Relaxed point defects in HgCa2O4 (C2/m)

Each is one defect in a periodic cell, named by the atoms that it adds and removes. Nearby atoms may have rearranged, and its site needn't be the most stable one. Unless it was free, the lattice is the bulk crystal's, which may come from another functional.

O in place of one Hg atom (Ca16Hg7O33, charge -1, atomic moments summing to 0.9 μB), loosely relaxed in r2SCAN:
56
Lattice="-6.1947 -7.5072 0.003 6.1947 -7.5072 -0.003 4.3705 0 9.3066" pbc="T T T"
Hg -3.087 -9.368 0.003
Hg 3.12 -9.361 0.025
Hg -0.006 -7.506 0.02
Hg -3.121 -5.653 0.003
Hg 3.13 -5.634 0.012
O -0.306 -11.225 1.954
O -3.355 -9.371 1.973
O 2.787 -9.389 1.982
O -0.28 -7.496 1.985
O 5.858 -7.501 2.031
O -3.366 -5.642 1.968
O 2.795 -5.607 1.97
O -0.305 -3.775 1.951
Ca 0.62 -13.229 2.946
Ca 0.628 -1.779 2.941
Ca 3.765 -11.266 3.039
Ca 3.867 -7.503 3.003
Ca 0.693 -9.385 3.078
Ca -2.405 -7.512 3.082
Ca 0.7 -5.607 3.069
Ca 3.767 -3.724 3.065
O 1.639 -11.297 4.084
O 4.749 -9.441 4.123
O 1.688 -7.493 4.109
O 7.912 -7.498 4.136
O -1.414 -5.609 4.122
O 4.742 -5.566 4.12
O 1.657 -3.716 4.112
O -1.403 -9.38 4.153
O 2.643 -11.25 5.187
O 5.771 -9.363 5.203
O 2.693 -7.517 5.208
O -0.432 -5.663 5.243
O 5.762 -5.663 5.2
O 2.661 -3.732 5.223
O -0.42 -9.353 5.273
O -3.471 -7.512 5.251
Ca 3.623 -13.077 6.233
Ca 0.55 -11.283 6.247
Ca 3.672 -9.383 6.242
Ca 6.772 -7.509 6.23
Ca 3.659 -5.641 6.239
Ca 0.56 -3.73 6.245
Ca 0.629 -7.516 6.275
Ca 3.664 -1.89 6.34
O 4.64 -11.249 7.335
O 1.579 -9.413 7.336
O 1.526 -5.632 7.339
O 7.747 -5.631 7.346
O 4.637 -3.83 7.328
O 7.74 -9.374 7.361
O 4.645 -7.512 7.364
O -1.619 -7.348 7.395
O -1.179 -8.35 8.197
Hg 4.346 -11.258 9.3
Hg 4.355 -3.767 9.294

O in place of one Hg atom (Ca16Hg7O33, charge +1, atomic moments summing to 0.9 μB), loosely relaxed in r2SCAN:
56
Lattice="-6.1947 -7.5072 0.003 6.1947 -7.5072 -0.003 4.3705 0 9.3066" pbc="T T T"
Hg -0.001 -11.277 0.029
Hg 0 -7.506 0.02
Hg 0.005 -3.742 0.029
Hg -3.066 -9.408 0.057
Hg -3.064 -5.613 0.053
O 5.774 -7.387 0.588
O -0.271 -11.27 1.998
O -3.35 -9.41 2.027
O 2.811 -9.368 1.958
O -0.307 -7.507 1.983
O -3.349 -5.604 2.024
O 2.804 -5.647 1.957
O -0.263 -3.734 1.999
Ca 0.8 -13.006 3.119
Ca 3.82 -11.205 3.083
Ca 0.659 -9.362 3.068
Ca -2.388 -7.506 3.09
Ca 3.638 -7.506 3.07
Ca 0.656 -5.65 3.069
Ca 3.816 -3.809 3.08
Ca 0.809 -2.008 3.137
O 4.86 -9.239 4.009
O 4.855 -5.77 4.006
O 1.692 -11.161 4.146
O 7.835 -7.499 4.082
O -1.435 -9.407 4.156
O 1.64 -7.504 4.154
O -1.437 -5.607 4.157
O 1.694 -3.853 4.153
O 2.699 -11.204 5.232
O 5.774 -9.427 5.177
O -3.552 -7.516 5.206
O 2.677 -7.512 5.227
O 5.77 -5.593 5.173
O 2.702 -3.82 5.237
O -0.476 -9.304 5.294
O -0.479 -5.721 5.295
Ca 3.595 -13.09 6.274
Ca 0.551 -11.217 6.287
Ca 3.688 -9.37 6.291
Ca 0.621 -7.51 6.313
Ca 6.733 -7.506 6.257
Ca 3.69 -5.654 6.295
Ca 0.548 -3.806 6.29
Ca 3.599 -1.93 6.274
O 7.699 -9.402 7.321
O 7.694 -5.611 7.318
O 4.625 -11.277 7.366
O 1.558 -9.374 7.392
O 4.654 -7.513 7.361
O 1.557 -5.647 7.391
O 4.629 -3.742 7.367
O -1.625 -7.498 7.7
O -1.258 -7.534 9.038
Hg 7.444 -9.366 9.293
Hg 7.437 -5.644 9.288
